Relaxed structures from a DFT study of the reaction H* + H* → H2(g) (recombinative desorption) at neighbouring atoms of two dimers in one row (Si-H and Ge-H) on otherwise clean Si(001)-2×1

They can include metastable forms and reference structures, such as a clean host or a free molecule. Learned potentials proposed many of the starting structures, and made any amorphous part.

A slab (GeH34Si111), relaxed in r2SCAN+rVV10 with the first 64 atoms held:
146
Lattice="15.3748 0 0 0 15.3748 0 0 0 22.5" pbc="T T F"
H 1.922 0.789 6
H 5.766 0.789 6
H 9.609 0.789 6
H 13.453 0.789 6
H 1.922 3.055 6
H 5.766 3.055 6
H 9.609 3.055 6
H 13.453 3.055 6
H 1.922 4.633 6
H 5.766 4.633 6
H 9.609 4.633 6
H 13.453 4.633 6
H 1.922 6.899 6
H 5.766 6.899 6
H 9.609 6.899 6
H 13.453 6.899 6
H 1.922 8.476 6
H 5.766 8.476 6
H 9.609 8.476 6
H 13.453 8.476 6
H 1.922 10.742 6
H 5.766 10.742 6
H 9.609 10.742 6
H 13.453 10.742 6
H 1.922 12.32 6
H 5.766 12.32 6
H 9.609 12.32 6
H 13.453 12.32 6
H 1.922 14.586 6
H 5.766 14.586 6
H 9.609 14.586 6
H 13.453 14.586 6
Si 1.922 1.922 6.968
Si 5.766 1.922 6.968
Si 9.609 1.922 6.968
Si 13.453 1.922 6.968
Si 1.922 5.766 6.968
Si 5.766 5.766 6.968
Si 9.609 5.766 6.968
Si 13.453 5.766 6.968
Si 1.922 9.609 6.968
Si 5.766 9.609 6.968
Si 9.609 9.609 6.968
Si 13.453 9.609 6.968
Si 1.922 13.453 6.968
Si 5.766 13.453 6.968
Si 9.609 13.453 6.968
Si 13.453 13.453 6.968
Si 0 1.922 8.327
Si 3.844 1.922 8.327
Si 7.687 1.922 8.327
Si 11.531 1.922 8.327
Si 0 5.766 8.327
Si 3.844 5.766 8.327
Si 7.687 5.766 8.327
Si 11.531 5.766 8.327
Si 0 9.609 8.327
Si 3.844 9.609 8.327
Si 7.687 9.609 8.327
Si 11.531 9.609 8.327
Si 0 13.453 8.327
Si 3.844 13.453 8.327
Si 7.687 13.453 8.327
Si 11.531 13.453 8.327
Si 3.899 0.004 9.674
Si 11.589 -0.001 9.683
Si 15.358 0.002 9.68
Si 3.863 3.844 9.688
Si 7.626 3.844 9.686
Si 11.543 3.841 9.688
Si 15.31 3.843 9.681
Si 3.909 7.685 9.677
Si 7.681 7.693 9.698
Si 11.59 7.691 9.689
Si 15.363 7.685 9.683
Si 3.862 11.53 9.683
Si 7.63 11.529 9.683
Si 11.552 11.529 9.683
Si 15.314 11.53 9.678
Si 7.666 15.373 9.683
Si 1.949 0.003 10.937
Si 9.632 -0.001 10.947
Si 1.889 3.845 10.94
Si 1.957 7.683 10.938
Si 1.893 11.529 10.937
Si 9.588 11.508 10.944
Si 9.577 3.849 10.952
Si 9.65 7.692 10.978
Si 5.781 0.016 11.125
Si 13.483 0.01 11.132
Si 13.423 3.844 11.139
Si 5.739 3.854 11.147
Si 5.787 7.676 11.136
Si 13.487 7.676 11.133
Si 5.741 11.524 11.138
Si 13.43 11.527 11.135
Si 9.611 13.432 12.25
Si 1.918 1.923 12.266
Si 9.603 1.916 12.278
Si 1.923 5.765 12.272
Si 9.589 5.76 12.287
Si 1.924 9.607 12.263
Si 9.6 9.627 12.318
Si 1.917 13.454 12.259
Si 5.76 1.927 12.548
Si 13.449 1.924 12.55
Si 5.751 9.596 12.54
Si 13.472 9.598 12.532
Si 5.727 13.468 12.514
Si 13.47 13.46 12.525
Si 5.784 5.769 12.568
Si 13.447 5.761 12.55
Si 7.756 13.462 13.734
Si 3.732 1.82 13.8
Si 11.42 1.827 13.803
Si 0.103 2.032 13.803
Si 7.776 2.063 13.817
Si 0.102 5.655 13.802
Si 7.819 5.729 13.811
Si 3.744 5.875 13.803
Si 11.421 5.866 13.803
Si 3.733 9.495 13.802
Si 7.769 9.54 13.786
Si 11.476 9.457 13.822
Si 0.112 9.711 13.796
Si 0.109 13.349 13.796
Si 3.724 13.568 13.799
Si 11.445 13.57 13.765
Si 0.99 0.005 14.534
Si 8.697 0.062 14.53
Si 2.852 3.851 14.538
Si 10.521 3.856 14.532
Si 0.989 7.681 14.538
Si 2.851 11.529 14.526
Si 10.761 11.507 14.561
Si 8.446 7.656 15.021
Ge 8.373 11.521 14.987
Si 8.301 3.882 15.24
Si 10.917 15.37 15.246
Si 3.213 0.006 15.263
Si 0.627 3.845 15.263
Si 3.212 7.685 15.264
Si 10.878 7.663 15.256
Si 0.627 11.53 15.252
H 7.81 7.676 16.372
H 8.021 11.581 16.476

A slab (GeH34Si111), relaxed in r2SCAN+rVV10 with the first 64 atoms held:
146
Lattice="15.3748 0 0 0 15.3748 0 0 0 22.5" pbc="T T F"
H 1.922 0.789 6
H 5.766 0.789 6
H 9.609 0.789 6
H 13.453 0.789 6
H 1.922 3.055 6
H 5.766 3.055 6
H 9.609 3.055 6
H 13.453 3.055 6
H 1.922 4.633 6
H 5.766 4.633 6
H 9.609 4.633 6
H 13.453 4.633 6
H 1.922 6.899 6
H 5.766 6.899 6
H 9.609 6.899 6
H 13.453 6.899 6
H 1.922 8.476 6
H 5.766 8.476 6
H 9.609 8.476 6
H 13.453 8.476 6
H 1.922 10.742 6
H 5.766 10.742 6
H 9.609 10.742 6
H 13.453 10.742 6
H 1.922 12.32 6
H 5.766 12.32 6
H 9.609 12.32 6
H 13.453 12.32 6
H 1.922 14.586 6
H 5.766 14.586 6
H 9.609 14.586 6
H 13.453 14.586 6
Si 1.922 1.922 6.968
Si 5.766 1.922 6.968
Si 9.609 1.922 6.968
Si 13.453 1.922 6.968
Si 1.922 5.766 6.968
Si 5.766 5.766 6.968
Si 9.609 5.766 6.968
Si 13.453 5.766 6.968
Si 1.922 9.609 6.968
Si 5.766 9.609 6.968
Si 9.609 9.609 6.968
Si 13.453 9.609 6.968
Si 1.922 13.453 6.968
Si 5.766 13.453 6.968
Si 9.609 13.453 6.968
Si 13.453 13.453 6.968
Si 0 1.922 8.327
Si 3.844 1.922 8.327
Si 7.687 1.922 8.327
Si 11.531 1.922 8.327
Si 0 5.766 8.327
Si 3.844 5.766 8.327
Si 7.687 5.766 8.327
Si 11.531 5.766 8.327
Si 0 9.609 8.327
Si 3.844 9.609 8.327
Si 7.687 9.609 8.327
Si 11.531 9.609 8.327
Si 0 13.453 8.327
Si 3.844 13.453 8.327
Si 7.687 13.453 8.327
Si 11.531 13.453 8.327
Si 3.903 0.003 9.678
Si 7.671 0.002 9.686
Si 11.584 0 9.69
Si 15.351 0.001 9.689
Si 3.863 3.843 9.684
Si 7.623 3.846 9.68
Si 11.546 3.843 9.681
Si 15.321 3.841 9.672
Si 3.901 7.686 9.677
Si 7.659 7.689 9.68
Si 11.576 7.691 9.689
Si 15.354 7.69 9.683
Si 3.869 11.532 9.684
Si 7.652 11.52 9.702
Si 11.559 11.526 9.688
Si 15.323 11.534 9.676
Si 1.951 0 10.939
Si 1.894 3.842 10.938
Si 9.58 3.83 10.939
Si 1.949 7.689 10.938
Si 1.899 11.536 10.938
Si 9.616 7.69 10.952
Si 9.616 11.496 10.982
Si 9.631 15.357 10.96
Si 5.788 0.01 11.132
Si 5.737 3.845 11.141
Si 13.436 3.832 11.117
Si 5.781 7.687 11.135
Si 13.471 7.703 11.135
Si 5.747 11.537 11.138
Si 13.446 11.55 11.131
Si 13.472 15.371 11.149
Si 9.551 5.76 12.247
Si 1.918 1.922 12.266
Si 9.597 1.915 12.282
Si 1.922 5.765 12.261
Si 1.924 9.612 12.261
Si 9.597 9.562 12.344
Si 9.646 13.432 12.274
Si 1.92 13.455 12.27
Si 13.454 1.93 12.546
Si 5.76 5.766 12.546
Si 13.496 5.758 12.5
Si 5.749 9.614 12.537
Si 13.477 9.63 12.535
Si 5.759 13.466 12.535
Si 5.765 1.926 12.552
Si 13.432 13.456 12.566
Si 11.463 5.782 13.713
Si 3.734 1.817 13.801
Si 11.427 1.841 13.806
Si 0.104 2.03 13.803
Si 7.783 2.054 13.821
Si 0.115 5.655 13.801
Si 7.786 5.696 13.791
Si 3.734 5.873 13.797
Si 3.732 9.507 13.796
Si 7.754 9.633 13.8
Si 0.116 9.732 13.799
Si 11.495 9.793 13.839
Si 0.099 13.347 13.798
Si 7.797 13.429 13.755
Si 11.402 13.46 13.815
Si 3.74 13.569 13.801
Si 0.985 -0.001 14.537
Si 8.709 0.047 14.534
Si 2.844 3.845 14.53
Si 10.469 3.839 14.538
Si 0.984 7.694 14.529
Si 2.856 11.541 14.534
Si 10.678 7.773 14.582
Si 8.323 7.673 14.947
Ge 8.494 11.54 15.069
Si 10.96 11.607 15.228
Si 10.922 15.362 15.181
Si 3.211 0.006 15.262
Si 0.622 3.842 15.266
Si 8.259 3.883 15.265
Si 3.207 7.69 15.25
Si 0.633 11.541 15.263
H 8.005 7.65 16.404
H 7.807 11.574 16.443

A slab (GeH34Si111), relaxed in r2SCAN+rVV10 with the first 64 atoms held:
146
Lattice="15.3748 0 0 0 15.3748 0 0 0 22.5" pbc="T T F"
H 1.922 0.789 6
H 5.766 0.789 6
H 9.609 0.789 6
H 13.453 0.789 6
H 1.922 3.055 6
H 5.766 3.055 6
H 9.609 3.055 6
H 13.453 3.055 6
H 1.922 4.633 6
H 5.766 4.633 6
H 9.609 4.633 6
H 13.453 4.633 6
H 1.922 6.899 6
H 5.766 6.899 6
H 9.609 6.899 6
H 13.453 6.899 6
H 1.922 8.476 6
H 5.766 8.476 6
H 9.609 8.476 6
H 13.453 8.476 6
H 1.922 10.742 6
H 5.766 10.742 6
H 9.609 10.742 6
H 13.453 10.742 6
H 1.922 12.32 6
H 5.766 12.32 6
H 9.609 12.32 6
H 13.453 12.32 6
H 1.922 14.586 6
H 5.766 14.586 6
H 9.609 14.586 6
H 13.453 14.586 6
Si 1.922 1.922 6.968
Si 5.766 1.922 6.968
Si 9.609 1.922 6.968
Si 13.453 1.922 6.968
Si 1.922 5.766 6.968
Si 5.766 5.766 6.968
Si 9.609 5.766 6.968
Si 13.453 5.766 6.968
Si 1.922 9.609 6.968
Si 5.766 9.609 6.968
Si 9.609 9.609 6.968
Si 13.453 9.609 6.968
Si 1.922 13.453 6.968
Si 5.766 13.453 6.968
Si 9.609 13.453 6.968
Si 13.453 13.453 6.968
Si 0 1.922 8.327
Si 3.844 1.922 8.327
Si 7.687 1.922 8.327
Si 11.531 1.922 8.327
Si 0 5.766 8.327
Si 3.844 5.766 8.327
Si 7.687 5.766 8.327
Si 11.531 5.766 8.327
Si 0 9.609 8.327
Si 3.844 9.609 8.327
Si 7.687 9.609 8.327
Si 11.531 9.609 8.327
Si 0 13.453 8.327
Si 3.844 13.453 8.327
Si 7.687 13.453 8.327
Si 11.531 13.453 8.327
Si 3.902 0.003 9.677
Si 7.671 0.001 9.685
Si 11.586 -0.001 9.688
Si 15.354 0.001 9.686
Si 3.864 3.843 9.686
Si 7.627 3.845 9.685
Si 11.544 3.842 9.686
Si 15.315 3.842 9.677
Si 3.904 7.686 9.678
Si 7.669 7.688 9.686
Si 11.582 7.689 9.687
Si 15.358 7.687 9.683
Si 3.865 11.531 9.684
Si 7.641 11.528 9.689
Si 11.554 11.53 9.684
Si 15.317 11.533 9.678
Si 1.95 0.001 10.939
Si 1.892 3.843 10.938
Si 1.952 7.686 10.938
Si 1.895 11.532 10.938
Si 9.58 3.844 10.952
Si 9.63 7.692 10.957
Si 9.598 11.513 10.958
Si 9.632 15.366 10.957
Si 5.787 0.012 11.129
Si 13.477 0.001 11.143
Si 5.74 3.848 11.144
Si 13.429 3.836 11.13
Si 5.785 7.681 11.134
Si 13.477 7.688 11.134
Si 5.746 11.53 11.137
Si 13.435 11.538 11.134
Si 1.921 1.922 12.266
Si 9.605 1.919 12.282
Si 1.924 5.764 12.265
Si 9.574 5.768 12.269
Si 1.924 9.609 12.263
Si 9.605 9.601 12.297
Si 9.635 13.436 12.269
Si 1.921 13.454 12.265
Si 13.473 5.758 12.527
Si 5.756 9.604 12.537
Si 13.471 9.612 12.532
Si 5.748 13.467 12.526
Si 5.765 1.924 12.552
Si 13.452 1.925 12.551
Si 5.773 5.765 12.556
Si 13.451 13.456 12.552
Si 7.782 13.447 13.748
Si 3.736 1.817 13.802
Si 11.427 1.821 13.812
Si 0.106 2.03 13.803
Si 7.785 2.051 13.822
Si 0.111 5.654 13.801
Si 7.804 5.704 13.803
Si 11.441 5.797 13.756
Si 3.74 5.873 13.799
Si 3.737 9.501 13.797
Si 7.78 9.585 13.776
Si 11.452 9.615 13.78
Si 0.112 9.72 13.798
Si 0.106 13.347 13.798
Si 11.422 13.527 13.797
Si 3.735 13.567 13.8
Si 0.991 0 14.535
Si 8.716 0.052 14.537
Si 2.852 3.847 14.536
Si 10.495 3.823 14.545
Si 0.989 7.687 14.532
Si 2.857 11.533 14.53
Si 10.765 7.694 14.94
Si 10.86 11.557 14.933
Si 8.366 7.66 14.987
Ge 8.424 11.527 15.031
Si 10.93 15.365 15.234
Si 3.215 0.004 15.263
Si 0.628 3.842 15.265
Si 8.28 3.874 15.255
Si 3.212 7.687 15.255
Si 0.634 11.534 15.257
H 7.862 7.676 16.39
H 7.865 11.564 16.459
